Relaxed structures: YCu4Ga

One point defect at a time was put into YCu4Ga: Ga-on-Cu antisite (8-fold site); Cu vacancy (6-fold site). The perfect cell has 36 atoms. Its lattice was held, and the atoms relaxed.

A neutral Ga-on-Cu antisite (8-fold site) in YCu4Ga (Cmmm), 36-atom cell, relaxed in r2SCAN:
{"group": "P2/m", "cell": {"a": 8.689, "b": 8.215, "c": 8.717, "beta": 119.9}, "sites": [["Cu", "1c", 0, 0, 0.5], ["Cu", "1f", 0, 0.5, 0.5], ["Cu", "1h", 0.5, 0.5, 0.5], ["Cu", "2m", 0.1621, 0, 0.8332], ["Cu", "2m", 0.3318, 0, 0.1654], ["Cu", "2n", 0.1673, 0.5, 0.8333], ["Cu", "2n", 0.333, 0.5, 0.1668], ["Cu", "4o", 0.1634, 0.2506, 0.6661], ["Cu", "4o", 0.1693, 0.2507, 0.9999], ["Cu", "4o", 0.4976, 0.2506, 0.3318], ["Ga", "1a", 0, 0, 0], ["Ga", "1b", 0, 0.5, 0], ["Ga", "1g", 0.5, 0, 0.5], ["Ga", "2m", 0.3319, 0, 0.6771], ["Ga", "2n", 0.3333, 0.5, 0.666], ["Y", "2j", 0.5, 0.251, 0], ["Y", "4o", 0.166, 0.2499, 0.3328]]}

A neutral Ga-on-Cu antisite (8-fold site) in YCu4Ga (Cmmm), 36-atom cell, relaxed in PBEsol:
{"group": "P2/m", "cell": {"a": 8.629, "b": 8.178, "c": 8.659, "beta": 119.89}, "sites": [["Cu", "1c", 0, 0, 0.5], ["Cu", "1f", 0, 0.5, 0.5], ["Cu", "1h", 0.5, 0.5, 0.5], ["Cu", "2m", 0.1614, 0, 0.8328], ["Cu", "2m", 0.332, 0, 0.165], ["Cu", "2n", 0.1672, 0.5, 0.8334], ["Cu", "2n", 0.333, 0.5, 0.1668], ["Cu", "4o", 0.1633, 0.2506, 0.6662], ["Cu", "4o", 0.1695, 0.2507, 0], ["Cu", "4o", 0.4976, 0.2505, 0.3319], ["Ga", "1a", 0, 0, 0], ["Ga", "1b", 0, 0.5, 0], ["Ga", "1g", 0.5, 0, 0.5], ["Ga", "2m", 0.3323, 0, 0.678], ["Ga", "2n", 0.3332, 0.5, 0.6659], ["Y", "2j", 0.5, 0.2514, 0], ["Y", "4o", 0.1658, 0.2502, 0.3328]]}

A neutral Cu vacancy (6-fold site) in YCu4Ga (Cmmm), 36-atom cell, relaxed in r2SCAN:
{"group": "Amm2", "cell": {"a": 8.215, "b": 15.114, "c": 8.689}, "sites": [["Cu", "2a", 0, 0, 0.9856], ["Cu", "2b", 0.5, 0, 0.3365], ["Cu", "2b", 0.5, 0, 0.999], ["Cu", "4d", 0, 0.1658, 0.8359], ["Cu", "4d", 0, 0.174, 0.5036], ["Cu", "4e", 0.5, 0.1676, 0.8352], ["Cu", "4e", 0.5, 0.1683, 0.4991], ["Cu", "8f", 0.2489, 0.0836, 0.4155], ["Cu", "8f", 0.2497, 0.2496, 0.9162], ["Cu", "8f", 0.2505, 0.0831, 0.9167], ["Ga", "4c", 0.2464, 0, 0.169], ["Ga", "8f", 0.2489, 0.1659, 0.6663], ["Y", "2a", 0, 0, 0.6486], ["Y", "2b", 0.5, 0, 0.6689], ["Y", "4d", 0, 0.1594, 0.1745], ["Y", "4e", 0.5, 0.1659, 0.166]]}

A neutral Cu vacancy (6-fold site) in YCu4Ga (Cmmm), 36-atom cell, relaxed in PBEsol:
{"group": "Amm2", "cell": {"a": 8.178, "b": 15.014, "c": 8.629}, "sites": [["Cu", "2a", 0, 0, 0.9846], ["Cu", "2b", 0.5, 0, 0.3367], ["Cu", "2b", 0.5, 0, 0.9996], ["Cu", "4d", 0, 0.1657, 0.8361], ["Cu", "4d", 0, 0.174, 0.5035], ["Cu", "4e", 0.5, 0.1676, 0.8354], ["Cu", "4e", 0.5, 0.1678, 0.4987], ["Cu", "8f", 0.2477, 0.0835, 0.4154], ["Cu", "8f", 0.2499, 0.2497, 0.9162], ["Cu", "8f", 0.2508, 0.0832, 0.917], ["Ga", "4c", 0.2451, 0, 0.169], ["Ga", "8f", 0.2492, 0.1659, 0.6664], ["Y", "2a", 0, 0, 0.6483], ["Y", "2b", 0.5, 0, 0.669], ["Y", "4d", 0, 0.1597, 0.1742], ["Y", "4e", 0.5, 0.1659, 0.1661]]}
